Relaxed structures: R-3 CaSnF6(11-20) on 6H SiC(10-10)

2 cells of CaSnF6(11-20) on 2 of SiC(10-10), with [1-10-1] along [1-210]; the film is strained by +4.5% and −2.5% in the plane and −2.4% along its normal. The learned potential PET-MAD placed the film on the substrate, for up to three pairs of terminations. DFT then relaxed up to 6 Å on each side of the interface, with the rest of the substrate held and the rest of the film rigid, and the same atoms of each slab alone.

The interface (84 C, 14 Ca, 84 F, 84 Si and 14 Sn atoms), relaxed in r2SCAN+rVV10:
280
Lattice="-6.1485 0 0 -3.0743 -15.0858 0 0 0 50.4" pbc="T T F"
Si -7.685 -10.041 6.893
Si -4.61 -10.041 6.893
C -4.612 -3.165 6.916
C -1.537 -3.165 6.916
C -7.689 -8.257 7.033
C -4.615 -8.257 7.033
Si -4.616 -4.886 7.162
Si -1.542 -4.886 7.162
Si -6.152 -7.607 7.715
Si -3.078 -7.607 7.715
C -6.153 -5.708 7.749
C -3.079 -5.708 7.749
C -6.148 -13.239 7.928
C -3.074 -13.239 7.928
Si -6.15 -14.954 8.053
Si -3.076 -14.954 8.053
Si -7.685 -12.57 8.627
Si -4.611 -12.57 8.627
Si -4.612 -2.55 8.625
Si -1.538 -2.55 8.625
C -7.684 -10.707 8.696
C -4.61 -10.707 8.696
C -4.612 -0.673 8.655
C -1.538 -0.673 8.655
Si -6.147 -10.055 9.561
Si -3.073 -10.055 9.561
C -6.15 -8.174 9.572
C -3.076 -8.174 9.572
Si -6.15 -5.021 9.588
Si -3.076 -5.021 9.588
C -6.149 -3.142 9.566
C -3.075 -3.142 9.566
Si -7.688 -7.559 10.443
Si -4.613 -7.559 10.443
C -4.612 -5.658 10.446
C -1.538 -5.658 10.446
Si -7.686 -15.053 10.485
Si -4.612 -15.053 10.485
C -7.686 -13.183 10.475
C -4.612 -13.183 10.475
Si -6.149 -12.563 11.338
Si -3.075 -12.563 11.338
C -6.148 -10.677 11.345
C -3.074 -10.677 11.345
Si -6.149 -2.519 11.336
Si -3.075 -2.519 11.336
C -6.149 -0.635 11.335
C -3.075 -0.635 11.335
Si -7.686 -10.055 12.228
Si -4.611 -10.055 12.228
C -7.686 -8.17 12.228
C -4.611 -8.17 12.228
Si -4.611 -5.024 12.228
Si -1.537 -5.024 12.228
C -4.611 -3.138 12.228
C -1.537 -3.138 12.228
Si -6.148 -15.082 13.115
Si -3.074 -15.082 13.115
C -6.149 -13.191 13.115
C -3.074 -13.191 13.115
Si -6.148 -7.539 13.115
Si -3.074 -7.539 13.115
C -6.148 -5.648 13.115
C -3.074 -5.648 13.115
Si -7.686 -12.566 14.003
Si -4.611 -12.566 14.003
C -7.686 -10.681 14.003
C -4.611 -10.681 14.003
Si -4.611 -2.512 14.003
Si -1.537 -2.512 14.003
C -4.611 -0.627 14.003
C -1.537 -0.627 14.003
Si -6.148 -10.055 14.89
Si -3.074 -10.055 14.89
C -6.148 -8.17 14.89
C -3.074 -8.17 14.89
Si -6.148 -5.024 14.89
Si -3.074 -5.024 14.89
C -6.148 -3.138 14.89
C -3.074 -3.138 14.89
Si -7.686 -15.082 15.778
Si -4.611 -15.082 15.778
C -7.686 -13.191 15.778
C -4.611 -13.191 15.778
Si -4.611 -7.539 15.778
Si -1.537 -7.539 15.778
C -4.611 -5.648 15.778
C -1.537 -5.648 15.778
Si -6.149 -12.566 16.665
Si -3.074 -12.566 16.665
C -6.148 -10.681 16.665
C -3.074 -10.681 16.665
Si -6.148 -2.512 16.665
Si -3.074 -2.512 16.665
C -6.148 -0.627 16.665
C -3.074 -0.627 16.665
Si -7.686 -10.055 17.553
Si -4.611 -10.055 17.553
C -7.686 -8.17 17.553
C -4.611 -8.17 17.553
Si -4.611 -5.024 17.553
Si -1.537 -5.024 17.553
C -4.611 -3.138 17.553
C -1.537 -3.138 17.553
Si -6.148 -15.082 18.44
Si -3.074 -15.082 18.44
C -6.149 -13.191 18.44
C -3.074 -13.191 18.44
Si -6.148 -7.539 18.44
Si -3.074 -7.539 18.44
C -6.148 -5.648 18.44
C -3.074 -5.648 18.44
Si -7.686 -12.566 19.328
Si -4.611 -12.566 19.328
C -7.686 -10.681 19.328
C -4.611 -10.681 19.328
Si -4.611 -2.512 19.328
Si -1.537 -2.512 19.328
C -4.611 -0.627 19.328
C -1.537 -0.627 19.328
Si -6.148 -10.035 20.163
Si -3.074 -10.04 20.241
C -6.153 -8.163 20.224
C -3.081 -8.166 20.244
Si -6.152 -5.027 20.223
Si -3.076 -5.031 20.224
C -6.152 -3.13 20.209
C -3.072 -3.146 20.21
C -7.697 -13.201 21.108
C -4.595 -13.2 21.11
Si -4.626 -7.509 21.127
Si -1.538 -7.51 21.122
C -4.619 -5.635 21.094
C -1.536 -5.633 21.096
Si -4.619 -0.021 21.115
Si -1.53 -0.019 21.113
Si -6.145 -12.58 21.929
C -6.142 -10.691 21.88
Si -3.071 -12.551 21.996
Si -6.152 -2.516 21.972
Si -3.074 -2.54 21.988
C -3.073 -0.667 21.956
C -6.15 -0.6 22.039
C -3.072 -10.675 22.099
Si -7.598 -10.026 22.871
Si -4.689 -10.021 22.872
C -7.678 -8.177 22.924
Si -4.63 -5.052 22.945
C -4.603 -3.159 22.858
C -1.554 -3.151 22.9
C -4.649 -8.175 22.953
Si -1.529 -5.048 22.951
C -3.08 -5.712 23.634
C -6.152 -13.376 23.688
Si -3.087 -7.484 23.694
C -6.154 -5.65 23.721
Si -6.176 -7.417 23.767
Si -3.068 -0.148 23.755
Si -3.076 -15.075 23.906
C -3.054 -13.111 23.863
C -6.853 -10.885 24.428
C -5.456 -10.864 24.432
Si -4.709 -12.553 24.472
Si -4.966 -2.382 24.481
Si -1.128 -2.361 24.523
Si -7.568 -12.61 24.569
C -4.583 -0.638 24.686
C -1.569 -0.617 24.707
F -3.066 -8.155 25.258
F -6.328 -7.961 25.361
F -4.231 -3.37 25.711
F -1.574 -3.275 25.961
F -7.51 -13.106 26.165
F -2.686 -5.603 26.491
Ca -3.389 -0.013 26.86
Ca -1.837 -7.533 27.073
Sn -2.997 -3.889 27.3
Sn -7.347 -10.818 27.529
F -3.213 -2.028 27.863
F -2.967 -11.749 28.007
F -4.658 -14.486 28.084
F -4.681 -4.387 28.129
F -6.216 -6.837 28.214
F -8.012 -14.669 28.53
F -2.105 -9.201 28.512
F -3.467 -6.9 28.686
F -1.691 -4.276 28.709
F -5.028 -9.286 28.804
F -6.448 -1.823 28.779
F -6.285 -11.902 28.92
Sn -0.422 -0.005 29.558
Ca -4.282 -11.251 29.729
Sn -5.054 -7.503 29.67
Ca -5.899 -3.714 29.845
F -3.666 -13.329 30.4
F -2.063 -0.544 30.538
F -6.68 -8.082 30.622
F -5.29 -5.759 30.565
F -2.298 -10.793 30.736
F -3.823 -3.267 30.699
F -5.413 -0.7 31.025
F -3.897 -8.22 31.105
F -7.081 -13.217 31.443
F -2.413 -5.641 31.395
F -5.683 -10.827 31.473
F -1.096 -3.216 31.499
Sn -7.388 -11.457 32.251
Ca -2.007 -7.685 32.251
Sn -2.777 -3.914 32.251
Ca -3.544 -0.142 32.251
F -2.941 -12.037 33.077
F -7.704 -9.699 33.082
F -4.478 -4.494 33.077
F -3.093 -2.156 33.082
F -4.633 -14.653 33.227
F -6.17 -7.11 33.227
F -6.297 -12.028 33.801
F -1.686 -4.486 33.801
F -7.994 -14.645 33.948
F -4.764 -9.442 33.946
F -3.383 -7.102 33.948
F -6.301 -1.899 33.946
Ca -4.312 -11.457 34.779
Sn -5.082 -7.685 34.778
Ca -5.849 -3.914 34.779
Sn -0.471 -0.142 34.778
F -3.861 -13.471 35.609
F -6.784 -8.265 35.604
F -5.398 -5.928 35.609
F -2.173 -0.722 35.604
F -2.328 -10.881 35.754
F -3.865 -3.338 35.754
F -3.991 -8.257 36.329
F -5.528 -0.714 36.329
F -7.07 -13.214 36.473
F -5.688 -10.873 36.475
F -2.459 -5.671 36.473
F -1.077 -3.33 36.475
Sn -7.388 -11.457 37.305
Ca -2.007 -7.685 37.306
Sn -2.777 -3.914 37.305
Ca -3.544 -0.142 37.306
F -2.941 -12.037 38.131
F -7.704 -9.699 38.136
F -4.478 -4.494 38.131
F -3.093 -2.156 38.136
F -4.687 -14.71 38.405
F -6.224 -7.168 38.405
F -6.281 -12.089 38.815
F -1.67 -4.546 38.815
F -8.044 -14.762 38.983
F -3.433 -7.219 38.983
F -4.84 -9.541 39.116
F -6.378 -1.998 39.116
Ca -4.333 -11.567 39.889
Sn -5.081 -7.765 39.904
Ca -5.87 -4.024 39.889
Sn -0.469 -0.222 39.904
F -3.907 -13.572 40.745
F -5.444 -6.029 40.745
F -2.37 -10.963 40.814
F -3.907 -3.42 40.814
F -6.725 -8.333 40.862
F -2.113 -0.79 40.862
F -7.282 -13.406 41.181
F -2.671 -5.863 41.181
F -3.991 -8.325 41.482
F -5.528 -0.782 41.482
F -5.74 -11.169 41.614
F -1.129 -3.627 41.614
Sn -7.484 -11.754 42.332
Sn -2.873 -4.211 42.332
Ca -2.037 -7.67 42.366
Ca -3.574 -0.127 42.366
F -7.623 -9.895 43.131
F -3.011 -2.352 43.131
F -2.972 -12.286 43.181
F -4.509 -4.743 43.181
F -6.552 -13.119 43.521
F -1.941 -5.576 43.521

The strained slab of R-3 CaSnF6(11-20) alone (14 Ca, 84 F and 14 Sn atoms), relaxed in r2SCAN+rVV10:
112
Lattice="-6.1485 0 0 -3.0743 -15.0858 0 0 0 30.72" pbc="T T F"
F -2.139 -9.786 6.631
F -3.674 -2.242 6.631
F -7.213 -12.985 7.028
F -5.715 -10.598 6.983
F -2.604 -5.442 7.029
F -1.105 -3.053 6.981
Sn -7.353 -11.131 7.823
Ca -2.04 -7.674 7.768
Sn -2.741 -3.588 7.823
Ca -3.576 -0.131 7.768
F -2.949 -11.718 8.528
F -4.486 -4.176 8.529
F -4.702 -14.561 8.668
F -6.239 -7.019 8.668
F -7.555 -9.476 8.969
F -2.942 -1.933 8.968
F -8.113 -14.549 9.273
F -6.326 -11.917 9.341
F -3.502 -7.007 9.273
F -1.715 -4.375 9.341
F -4.782 -9.31 9.395
F -6.319 -1.768 9.394
Sn -5.14 -7.578 10.236
Sn -0.528 -0.035 10.236
Ca -4.353 -11.316 10.253
Ca -5.89 -3.773 10.253
F -3.841 -13.345 11.016
F -5.378 -5.802 11.016
F -6.784 -8.118 11.16
F -2.172 -0.575 11.16
F -2.402 -10.808 11.329
F -3.939 -3.265 11.329
F -3.997 -8.176 11.73
F -5.534 -0.633 11.73
F -7.14 -13.198 12.009
F -5.763 -10.832 11.989
F -2.529 -5.655 12.009
F -1.152 -3.289 11.989
Sn -7.444 -11.441 12.834
Ca -2.063 -7.67 12.835
Sn -2.833 -3.898 12.834
Ca -3.6 -0.127 12.835
F -2.997 -12.021 13.661
F -7.76 -9.684 13.665
F -4.535 -4.479 13.661
F -3.149 -2.141 13.665
F -4.689 -14.638 13.81
F -6.227 -7.095 13.81
F -6.353 -12.013 14.385
F -1.742 -4.47 14.385
F -8.05 -14.63 14.531
F -4.821 -9.427 14.529
F -3.439 -7.087 14.531
F -6.358 -1.884 14.529
Ca -4.369 -11.441 15.362
Sn -5.139 -7.67 15.361
Ca -5.906 -3.898 15.362
Sn -0.527 -0.127 15.361
F -3.917 -13.456 16.192
F -6.84 -8.25 16.188
F -5.455 -5.913 16.192
F -2.229 -0.707 16.188
F -2.384 -10.866 16.337
F -3.921 -3.323 16.337
F -4.048 -8.242 16.912
F -5.585 -0.699 16.912
F -7.126 -13.198 17.056
F -5.745 -10.858 17.059
F -2.515 -5.655 17.056
F -1.133 -3.315 17.059
Sn -7.444 -11.441 17.889
Ca -2.063 -7.67 17.889
Sn -2.833 -3.898 17.889
Ca -3.6 -0.127 17.889
F -2.997 -12.021 18.715
F -7.76 -9.684 18.72
F -4.535 -4.479 18.715
F -3.149 -2.141 18.72
F -4.743 -14.695 18.988
F -6.28 -7.152 18.988
F -6.338 -12.074 19.398
F -1.726 -4.531 19.398
F -8.1 -14.746 19.566
F -3.489 -7.204 19.566
F -4.897 -9.526 19.7
F -6.434 -1.983 19.7
Ca -4.389 -11.551 20.472
Sn -5.137 -7.75 20.488
Ca -5.926 -4.008 20.472
Sn -0.526 -0.207 20.488
F -3.963 -13.557 21.328
F -5.5 -6.014 21.328
F -2.426 -10.947 21.397
F -6.781 -8.317 21.445
F -3.963 -3.404 21.397
F -2.17 -0.774 21.445
F -7.338 -13.391 21.764
F -2.727 -5.848 21.764
F -4.047 -8.309 22.066
F -5.584 -0.766 22.066
F -5.797 -11.154 22.198
F -1.185 -3.611 22.198
Sn -7.54 -11.738 22.916
Ca -2.093 -7.654 22.95
Sn -2.929 -4.195 22.916
Ca -3.63 -0.111 22.95
F -7.679 -9.879 23.715
F -3.067 -2.336 23.715
F -3.028 -12.271 23.765
F -4.565 -4.728 23.765
F -6.609 -13.104 24.105
F -1.997 -5.561 24.105

The interface (84 C, 14 Ca, 84 F, 84 Si and 14 Sn atoms), relaxed in r2SCAN+rVV10:
280
Lattice="-6.1485 0 0 -3.0743 -15.0858 0 0 0 51.2" pbc="T T F"
Si -7.686 -14.983 6.833
Si -4.612 -14.983 6.833
C -7.684 -13.273 6.762
C -4.61 -13.273 6.762
Si -6.148 -12.534 7.405
Si -3.074 -12.534 7.405
C -6.148 -0.744 7.416
C -3.074 -0.744 7.416
Si -6.15 -2.596 7.514
Si -3.076 -2.596 7.514
C -6.151 -10.738 7.638
C -3.076 -10.738 7.638
Si -7.688 -9.983 8.252
Si -4.613 -9.983 8.252
C -4.612 -3.194 8.384
C -1.538 -3.194 8.384
C -7.689 -8.182 8.506
C -4.614 -8.182 8.506
Si -4.614 -5.052 8.526
Si -1.54 -5.052 8.526
Si -6.151 -7.586 9.223
Si -3.077 -7.586 9.223
Si -6.148 -15.056 9.298
Si -3.073 -15.056 9.298
C -6.147 -13.207 9.286
C -3.073 -13.207 9.286
C -6.151 -5.668 9.297
C -3.077 -5.668 9.297
Si -7.684 -12.552 10.143
Si -4.61 -12.552 10.143
C -4.611 -0.653 10.139
C -1.536 -0.653 10.139
C -7.685 -10.683 10.167
C -4.611 -10.683 10.167
Si -4.612 -2.52 10.183
Si -1.538 -2.52 10.183
Si -6.149 -10.056 11.026
Si -3.074 -10.056 11.026
C -6.149 -3.154 11.045
C -3.075 -3.154 11.045
C -6.149 -8.164 11.071
C -3.075 -8.164 11.071
Si -6.15 -5.039 11.091
Si -3.076 -5.039 11.091
Si -7.685 -15.067 11.942
Si -4.611 -15.067 11.942
C -7.685 -13.194 11.938
C -4.611 -13.194 11.938
Si -7.687 -7.566 11.932
Si -4.612 -7.566 11.932
C -4.613 -5.655 11.94
C -1.539 -5.655 11.94
Si -6.149 -12.566 12.824
Si -3.074 -12.566 12.824
C -6.148 -10.681 12.824
C -3.074 -10.681 12.824
Si -6.148 -2.512 12.824
Si -3.074 -2.512 12.824
C -6.148 -0.627 12.824
C -3.074 -0.627 12.824
Si -7.686 -10.055 13.711
Si -4.611 -10.055 13.711
C -7.686 -8.17 13.711
C -4.611 -8.17 13.711
Si -4.611 -5.024 13.711
Si -1.537 -5.024 13.711
C -4.611 -3.138 13.711
C -1.537 -3.138 13.711
Si -6.148 -15.082 14.599
Si -3.074 -15.082 14.599
C -6.149 -13.191 14.599
C -3.074 -13.191 14.599
Si -6.148 -7.539 14.599
Si -3.074 -7.539 14.599
C -6.148 -5.648 14.599
C -3.074 -5.648 14.599
Si -7.686 -12.566 15.486
Si -4.611 -12.566 15.486
C -7.686 -10.681 15.486
C -4.611 -10.681 15.486
Si -4.611 -2.512 15.486
Si -1.537 -2.512 15.486
C -4.611 -0.627 15.486
C -1.537 -0.627 15.486
Si -6.148 -10.055 16.374
Si -3.074 -10.055 16.374
C -6.148 -8.17 16.374
C -3.074 -8.17 16.374
Si -6.148 -5.024 16.374
Si -3.074 -5.024 16.374
C -6.148 -3.138 16.374
C -3.074 -3.138 16.374
Si -7.686 -15.082 17.261
Si -4.611 -15.082 17.261
C -7.686 -13.191 17.261
C -4.611 -13.191 17.261
Si -4.611 -7.539 17.261
Si -1.537 -7.539 17.261
C -4.611 -5.648 17.261
C -1.537 -5.648 17.261
Si -6.149 -12.566 18.149
Si -3.074 -12.566 18.149
C -6.148 -10.681 18.149
C -3.074 -10.681 18.149
Si -6.148 -2.512 18.149
Si -3.074 -2.512 18.149
C -6.148 -0.627 18.149
C -3.074 -0.627 18.149
Si -7.686 -10.055 19.036
Si -4.611 -10.055 19.036
C -7.686 -8.17 19.036
C -4.611 -8.17 19.036
Si -4.611 -5.024 19.036
Si -1.537 -5.024 19.036
C -4.611 -3.138 19.036
C -1.537 -3.138 19.036
C -6.147 -13.198 19.914
C -3.072 -13.198 19.913
Si -6.15 -7.532 19.929
Si -3.073 -7.533 19.925
C -6.149 -5.649 19.928
C -3.073 -5.65 19.924
Si -6.147 -0.019 19.928
Si -3.073 -0.019 19.931
Si -7.684 -12.574 20.761
Si -4.609 -12.573 20.761
C -7.683 -10.697 20.821
C -4.607 -10.696 20.82
Si -4.611 -2.505 20.84
Si -1.535 -2.503 20.839
C -4.611 -0.62 20.8
C -1.534 -0.619 20.8
Si -6.144 -10.075 21.692
Si -3.07 -10.079 21.698
C -6.151 -8.201 21.723
C -3.072 -8.205 21.717
Si -6.15 -5.014 21.729
Si -3.07 -5.01 21.719
C -6.147 -3.133 21.709
C -3.073 -3.13 21.708
C -7.678 -13.219 22.543
C -4.61 -13.216 22.542
Si -4.608 -7.528 22.576
Si -1.542 -7.522 22.586
C -4.604 -5.665 22.569
C -1.542 -5.66 22.586
Si -4.607 -0.028 22.63
Si -1.534 -0.023 22.63
Si -6.144 -12.636 23.322
Si -3.07 -12.637 23.314
C -6.146 -0.564 23.417
C -3.07 -0.56 23.423
C -6.138 -10.76 23.52
C -3.066 -10.769 23.539
Si -6.157 -2.406 23.609
Si -3.058 -2.399 23.617
C -4.605 -3.191 24.156
C -1.534 -3.182 24.222
Si -7.672 -10.1 24.345
Si -4.604 -10.096 24.352
C -7.706 -8.258 24.408
C -4.592 -8.254 24.379
Si -4.575 -5.017 24.411
Si -1.564 -5.004 24.448
Si -6.146 -7.45 25.003
C -6.138 -5.733 25.082
Si -3.08 -7.468 25.175
C -3.074 -5.694 25.222
F -7.604 -10.65 25.864
F -4.616 -10.621 25.884
F -3.196 -7.94 26.771
F -4.726 -3.93 26.918
F -5.56 -0.914 27.138
F -2.905 -12.47 27.218
F -2.922 -1.737 27.235
Ca -3.645 -5.698 27.741
Sn -4.539 -2.352 28.052
Sn -2.958 -10.644 28.178
Ca -8.136 -14.107 28.347
F -1.83 -6.351 28.919
F -6.139 -3.172 28.893
F -4.722 -11.317 28.986
F -6.046 -13.836 29.075
F -3.351 -3.694 29.14
F -5.227 -6.465 29.258
F -7.819 -11.764 29.472
F -4.547 -1.004 29.476
F -6.671 -8.813 29.661
F -1.797 -1.11 29.846
F -3.424 -13.906 30
Sn -6.789 -6.982 30.375
Ca -1.469 -3.164 30.517
Ca -6.087 -10.806 30.609
Sn -5.169 -14.471 30.718
F -6.942 -5.189 31.163
F -2.271 -7.45 31.4
F -6.875 -14.955 31.551
F -5.446 -12.711 31.551
F -4.053 -10.159 31.579
F -5.642 -2.649 31.617
F -5.572 -7.537 31.834
F -2.86 -2.649 32.227
F -2.626 -12.519 32.306
F -7.466 -10.14 32.273
F -4.175 -4.988 32.289
F -1.107 -0.087 32.269
Ca -8.361 -14.549 33.125
Sn -2.983 -10.777 33.125
Ca -3.75 -7.006 33.125
Sn -4.52 -3.235 33.125
F -4.684 -11.358 33.951
F -3.299 -9.02 33.956
F -6.221 -3.815 33.951
F -4.836 -1.477 33.956
F -6.376 -13.974 34.101
F -1.765 -6.431 34.101
F -8.04 -11.349 34.675
F -3.429 -3.806 34.675
F -3.589 -13.966 34.822
F -6.507 -8.763 34.82
F -5.126 -6.423 34.822
F -1.896 -1.22 34.82
Sn -5.288 -14.549 35.652
Ca -6.055 -10.777 35.653
Sn -6.825 -7.006 35.652
Ca -1.444 -3.235 35.653
F -5.604 -12.792 36.483
F -2.379 -7.586 36.478
F -7.141 -5.249 36.483
F -3.916 -0.043 36.478
F -4.071 -10.202 36.628
F -5.608 -2.659 36.628
F -5.734 -7.578 37.203
F -1.123 -0.035 37.203
F -2.665 -12.535 37.347
F -7.431 -10.194 37.349
F -4.202 -4.992 37.347
F -2.82 -2.651 37.349
Ca -8.361 -14.549 38.18
Sn -2.983 -10.777 38.179
Ca -3.75 -7.006 38.18
Sn -4.52 -3.235 38.179
F -4.684 -11.358 39.006
F -3.299 -9.02 39.01
F -6.221 -3.815 39.006
F -4.836 -1.477 39.01
F -6.43 -14.031 39.279
F -1.819 -6.488 39.279
F -8.024 -11.41 39.689
F -3.413 -3.867 39.689
F -3.638 -14.083 39.857
F -5.176 -6.54 39.857
F -6.583 -8.862 39.99
F -1.972 -1.319 39.99
Sn -5.287 -14.629 40.778
Ca -6.076 -10.887 40.763
Sn -6.824 -7.086 40.778
Ca -1.464 -3.345 40.763
F -5.65 -12.893 41.619
F -7.187 -5.35 41.619
F -4.113 -10.283 41.688
F -2.319 -7.654 41.736
F -5.65 -2.74 41.688
F -3.857 -0.111 41.736
F -2.877 -12.727 42.055
F -4.414 -5.184 42.055
F -5.734 -7.645 42.356
F -1.122 -0.102 42.356
F -7.483 -10.49 42.488
F -2.872 -2.947 42.488
Ca -8.392 -14.533 43.24
Sn -3.079 -11.074 43.207
Ca -3.78 -6.99 43.24
Sn -4.616 -3.531 43.207
F -3.217 -9.215 44.005
F -4.754 -1.672 44.005
F -4.715 -11.607 44.055
F -6.252 -4.064 44.055
F -8.296 -12.44 44.395
F -3.684 -4.897 44.395
